Relaxed structures: Pm-3m AuZn(110) on Pa-3 ZnSe2(110)

4 cells of AuZn(110) on 1 of ZnSe2(110), with [001] along [001]; the film is strained by +0.0% and +0.0% in the plane and +0.2% along its normal. The learned potential PET-MAD placed the film on the substrate, for up to three pairs of terminations. DFT then relaxed up to 6 Å on each side of the interface, with the rest of the substrate held and the rest of the film rigid, and the same atoms of each slab alone.

The interface (24 Au, 40 Se and 44 Zn atoms), relaxed in r2SCAN+rVV10:
108
Lattice="6.2798 0 0 0 8.881 0 0 0 48" pbc="T T F"
Se 5.268 6.658 6.589
Se 5.517 1.338 7.504
Se 0.806 3.151 7.574
Zn 3.226 6.68 7.927
Zn 3.244 2.303 8.08
Se 0.604 6.737 8.361
Se 3.87 4.518 8.973
Zn 6.217 0.055 9.655
Zn 0.167 4.402 9.743
Se 2.385 0.927 9.92
Se 3.82 7.939 9.97
Se 2.464 4.444 10.889
Se 5.613 2.226 11.099
Zn 3.14 2.22 12.081
Se 5.596 5.694 12.081
Zn 3.14 6.661 12.081
Se 0.683 7.627 12.081
Se 0.683 2.22 13.048
Se 3.823 0 13.335
Zn 0 0 14.302
Se 3.823 3.474 14.302
Zn 0 4.441 14.302
Se 2.457 5.407 14.302
Se 2.457 0 15.268
Se 5.596 6.661 15.556
Se 5.596 1.254 16.522
Zn 3.14 2.22 16.522
Se 0.683 3.187 16.522
Zn 3.14 6.661 16.522
Se 0.683 6.661 17.488
Se 3.823 4.441 17.776
Zn 0 0 18.742
Se 2.457 0.966 18.742
Zn 0 4.441 18.742
Se 3.823 7.915 18.742
Se 2.457 4.441 19.709
Se 5.596 2.22 19.996
Zn 3.14 2.22 20.962
Se 5.596 5.694 20.962
Zn 3.14 6.661 20.962
Se 0.683 7.627 20.962
Se 0.683 2.22 21.929
Se 3.823 0 22.216
Zn 6.255 4.457 23.147
Se 2.458 5.415 23.147
Zn 0.067 0.004 23.172
Se 3.817 3.482 23.156
Se 2.496 0.008 24.187
Se 5.628 6.707 24.433
Se 0.701 3.215 25.292
Se 5.596 1.308 25.352
Zn 3.204 6.474 25.351
Zn 3.255 2.466 25.493
Se 0.662 6.672 26.431
Se 3.477 4.523 26.877
Zn 5.839 4.549 27.091
Zn 0.073 0.123 27.486
Se 3.958 7.981 27.487
Se 2.511 0.962 27.706
Se 6.021 2.614 28.698
Zn 4.254 7.329 29.914
Zn 1.357 7.236 30.19
Au 6.021 0.293 30.285
Au 2.904 5.168 30.295
Au 5.901 5.329 30.272
Au 2.79 0.716 30.44
Zn 4.292 2.959 30.382
Zn 1.397 3.076 30.388
Zn 4.481 0.795 32.466
Au 5.996 3.011 32.506
Zn 1.244 5.238 32.47
Zn 4.447 5.203 32.523
Au 2.882 7.436 32.48
Zn 1.203 0.771 32.554
Au 2.83 2.968 32.597
Au 5.962 7.428 32.634
Au 2.862 0.746 34.71
Au 2.825 5.149 34.688
Zn 1.314 7.403 34.726
Au 5.965 0.727 34.771
Zn 1.253 2.945 34.764
Zn 4.434 2.968 34.756
Au 5.994 5.192 34.766
Zn 4.378 7.382 34.753
Zn 1.272 0.772 36.942
Zn 4.412 0.772 36.942
Au 2.842 2.993 36.942
Au 5.982 2.993 36.942
Zn 1.272 5.213 36.942
Zn 4.412 5.213 36.942
Au 2.842 7.433 36.942
Au 5.982 7.433 36.942
Au 2.842 0.77 39.125
Au 5.982 0.77 39.125
Au 2.842 5.211 39.125
Au 5.982 5.211 39.125
Zn 1.27 2.993 39.159
Zn 4.41 2.993 39.159
Zn 1.27 7.433 39.159
Zn 4.41 7.433 39.159
Au 2.838 2.989 41.341
Au 5.978 2.989 41.341
Au 2.838 7.43 41.341
Au 5.978 7.43 41.341
Zn 1.27 0.77 41.431
Zn 4.41 0.77 41.431
Zn 1.27 5.211 41.431
Zn 4.41 5.211 41.431

The strained slab of Pm-3m AuZn(110) alone (24 Au and 24 Zn atoms), relaxed in r2SCAN+rVV10:
48
Lattice="6.2798 0 0 0 8.881 0 0 0 25.6" pbc="T T F"
Zn 1.303 2.988 7.231
Zn 4.435 2.978 7.23
Zn 1.295 7.418 7.229
Zn 4.442 7.429 7.228
Au 2.861 0.756 7.288
Au 6.014 0.767 7.289
Au 2.877 5.203 7.29
Au 6 5.204 7.29
Zn 4.438 0.759 9.446
Zn 1.299 5.2 9.446
Zn 1.3 0.759 9.456
Au 2.869 2.979 9.515
Au 6.009 2.981 9.512
Zn 4.44 5.199 9.458
Au 2.869 7.419 9.513
Au 6.009 7.423 9.515
Au 2.873 0.771 11.683
Au 6.007 0.773 11.683
Zn 1.3 2.99 11.713
Zn 4.441 2.995 11.713
Au 2.867 5.212 11.683
Au 6.014 5.214 11.683
Zn 1.301 7.436 11.713
Zn 4.44 7.43 11.714
Zn 1.302 0.803 13.901
Zn 4.442 0.803 13.901
Au 2.872 3.023 13.901
Au 6.012 3.023 13.901
Zn 1.302 5.244 13.901
Zn 4.442 5.244 13.901
Au 2.872 7.464 13.901
Au 6.012 7.464 13.901
Au 2.872 0.801 16.084
Au 6.012 0.801 16.084
Zn 1.299 3.024 16.118
Zn 4.439 3.024 16.118
Au 2.872 5.241 16.084
Au 6.012 5.241 16.084
Zn 1.299 7.464 16.118
Zn 4.439 7.464 16.118
Au 2.868 3.02 18.3
Au 6.008 3.02 18.3
Au 2.868 7.46 18.3
Au 6.008 7.46 18.3
Zn 1.3 0.801 18.39
Zn 4.439 0.801 18.39
Zn 1.3 5.242 18.39
Zn 4.439 5.242 18.39
